Relaxed structures from a DFT study of interstitial C next to interstitial F in SiC (P63mc); 4H polytype

They can include metastable forms, forms that only their symmetry keeps from distorting, and reference structures, such as a clean host or a free molecule. Many lattices were held, and may come from another functional. Learned potentials proposed many of the starting structures, and made any amorphous part.

A supercell with the defect (81 C, 1 F and 80 Si atoms, charge -2, net moment 1 μB), relaxed in HSE06:
162
Lattice="-6.1558 10.6622 0 7.6948 -2.6655 -10.0772 -12.3116 -5.3311 0" pbc="T T T"
Si 1.53 -2.632 -10.076
Si -7.785 2.661 -10.072
Si 1.623 2.66 -10.068
Si -4.818 2.634 -10.023
Si -1.344 2.637 -10.023
F -3.082 2.021 -9.521
C -6.155 -5.328 -8.192
C -3.08 -5.325 -8.195
C -7.681 -2.669 -8.187
C -4.615 -2.661 -8.192
C -1.534 -2.658 -8.19
C 1.542 -2.661 -8.184
C 4.613 -2.66 -8.187
C -9.238 -0.003 -8.183
C -6.171 0 -8.192
C -3.074 -0.023 -8.172
C 0.015 0.001 -8.18
C 3.085 0.002 -8.187
C -10.788 2.669 -8.19
C -7.742 2.658 -8.179
C 1.583 2.659 -8.171
C -6.164 5.345 -8.195
C -3.075 5.306 -8.208
C 0.01 5.343 -8.187
C -4.736 2.683 -8.097
C -1.422 2.684 -8.093
Si -4.618 -6.218 -7.565
Si -6.147 -3.552 -7.56
Si -0.004 -3.55 -7.563
Si -3.073 -3.546 -7.565
Si -7.695 -0.893 -7.554
Si -4.617 -0.878 -7.566
Si -1.538 -0.884 -7.554
Si 1.544 -0.89 -7.552
Si 4.615 -0.889 -7.56
Si -9.259 1.774 -7.55
Si -3.079 1.8 -7.592
Si -7.698 4.441 -7.569
Si -4.641 4.446 -7.56
Si -1.517 4.445 -7.555
Si 1.541 4.437 -7.555
Si -3.082 7.093 -7.573
Si -0.006 7.111 -7.56
Si -6.21 1.771 -7.521
Si 0.052 1.772 -7.514
Si 3.102 1.773 -7.545
C -7.704 -6.224 -5.677
C -6.153 -3.555 -5.671
C -3.079 -3.553 -5.675
C -10.775 -0.893 -5.655
C -7.7 -0.896 -5.656
C -4.624 -0.871 -5.68
C -1.537 -0.888 -5.655
C 1.54 -0.893 -5.657
C -12.317 1.778 -5.663
C -9.246 1.773 -5.656
C -3.076 1.784 -5.667
C -10.774 4.438 -5.68
C -7.69 4.438 -5.68
C -4.619 4.45 -5.659
C -1.539 4.451 -5.654
C -6.163 7.108 -5.664
C -3.086 7.1 -5.675
C -9.223 -3.559 -5.65
C -6.177 1.763 -5.639
C 0.022 1.765 -5.627
Si -6.16 -5.341 -5.051
Si -4.615 -2.642 -5.064
Si -9.23 5.323 -5.053
Si -9.232 -5.336 -5.03
Si -10.761 -2.669 -5.022
Si -7.684 -2.672 -5.024
Si -1.545 -2.667 -5.032
Si -12.313 0.003 -5.035
Si -9.235 -0.002 -5.031
Si -6.16 -0.002 -5.026
Si -3.08 0.013 -5.045
Si 0.003 -0.009 -5.024
Si -10.778 2.67 -5.033
Si -7.699 2.665 -5.036
Si -4.618 2.664 -5.049
Si -1.537 2.665 -5.046
Si -6.158 5.33 -5.037
Si -3.081 5.329 -5.039
Si -4.622 7.991 -5.042
Si -1.55 7.994 -5.049
C -4.614 -2.601 -3.214
C -3.075 0.01 -3.154
C -13.868 2.658 -3.169
C -7.687 2.666 -3.162
C -4.613 2.668 -3.154
C -1.531 2.672 -3.151
C -12.314 5.31 -3.195
C -9.233 5.312 -3.194
C -6.158 5.333 -3.152
C -3.077 5.33 -3.151
C -4.624 7.992 -3.151
C -9.236 -5.332 -3.148
C -10.765 -2.663 -3.137
C -7.687 -2.671 -3.136
C -12.307 0.005 -3.148
C -9.23 0.001 -3.144
C -6.158 0.002 -3.145
C -0.003 -0.006 -3.14
C -10.774 2.666 -3.147
C -7.701 7.991 -3.141
Si -10.772 6.314 -2.563
Si -7.673 -4.452 -2.491
Si -10.775 -4.446 -2.514
Si -12.306 -1.77 -2.518
Si -9.222 -1.775 -2.508
Si -6.145 -1.782 -2.506
Si -3.082 -1.777 -2.513
Si -13.851 0.89 -2.523
Si -10.767 0.898 -2.513
Si -7.687 0.897 -2.52
Si -4.615 0.891 -2.522
Si -1.542 0.895 -2.521
Si -15.398 3.555 -2.523
Si -12.329 3.559 -2.536
Si -9.218 3.565 -2.533
Si -6.151 3.56 -2.524
Si -3.075 3.554 -2.524
Si -7.717 6.212 -2.493
Si -4.617 6.215 -2.519
Si -6.164 8.878 -2.513
C -11.498 6.473 -0.85
C -10.052 6.475 -0.849
C -12.397 3.512 -0.665
C -9.148 3.523 -0.662
C -10.832 -4.432 -0.622
C -12.305 -1.758 -0.624
C -9.237 -1.759 -0.618
C -6.176 -1.699 -0.619
C -3.046 -1.688 -0.623
C -13.845 0.875 -0.627
C -10.765 0.909 -0.623
C -7.69 0.9 -0.623
C -4.615 0.907 -0.622
C -1.54 0.92 -0.625
C -15.42 3.55 -0.625
C -6.123 3.554 -0.623
C -3.067 3.556 -0.625
C -14.022 6.218 -0.61
C -7.527 6.22 -0.609
C -4.56 6.219 -0.622
C -6.156 8.894 -0.619
Si -10.775 -2.656 -0.006
Si -7.697 -2.667 -0.011
Si -13.838 -2.649 -0.005
Si -15.363 -0.006 -0.002
Si -12.296 0.018 -0.005
Si -9.233 0.018 -0.005
Si -3.071 0.044 -0.001
Si -0.029 0.005 -0.004
Si -13.883 2.648 -0.014
Si -10.769 2.714 -0.011
Si -7.666 2.66 -0.008
Si -4.604 2.669 -0.003
Si -7.695 7.992 -0.009
Si -4.626 7.991 -0.001
Si -10.765 8.066 -0.033
